Relaxed crystal structures

Li2HfS3 (P-3m1), relaxed in r2SCAN+rVV10:
{"group": "P-3m1", "cell": {"a": 3.69, "c": 9.989}, "sites": [["Hf", "1a", 0, 0, 0], ["S", "2d", "1/3", "2/3", 0.1423], ["Li", "2d", "1/3", "2/3", 0.4046], ["S", "1b", 0, 0, 0.5]]}

LiLuS2 (P-3m1), relaxed in r2SCAN+rVV10:
{"group": "P-3m1", "cell": {"a": 3.755, "c": 6.339}, "sites": [["Lu", "1a", 0, 0, 0], ["Li", "1b", 0, 0, 0.5], ["S", "2d", "1/3", "2/3", 0.2453]]}

LiLu2PS2 (P-3m1), relaxed in r2SCAN+rVV10:
{"group": "P-3m1", "cell": {"a": 3.842, "c": 9.277}, "sites": [["P", "1a", 0, 0, 0], ["Lu", "2d", "1/3", "2/3", 0.1752], ["S", "2d", "2/3", "1/3", 0.3349], ["Li", "1b", 0, 0, 0.5]]}

LiLuMgTe3 (R3m), relaxed in r2SCAN+rVV10:
{"group": "R3m", "cell": {"a": 4.315, "c": 32.736}, "sites": [["Lu", "3a", 0, 0, 0], ["Te", "3a", 0, 0, 0.6135], ["Te", "3a", 0, 0, 0.3846], ["Mg", "3a", 0, 0, 0.4691], ["Te", "3a", 0, 0, 0.1724], ["Li", "3a", 0, 0, 0.8921]]}

LiLuTeSe (P-3m1), relaxed in r2SCAN+rVV10:
{"group": "P-3m1", "cell": {"a": 4.064, "c": 13.704}, "sites": [["Lu", "1a", 0, 0, 0], ["Lu", "1b", 0, 0, 0.5], ["Li", "2c", 0, 0, 0.2606], ["Te", "2d", "1/3", "2/3", 0.1335], ["Se", "2d", "2/3", "1/3", 0.384]]}
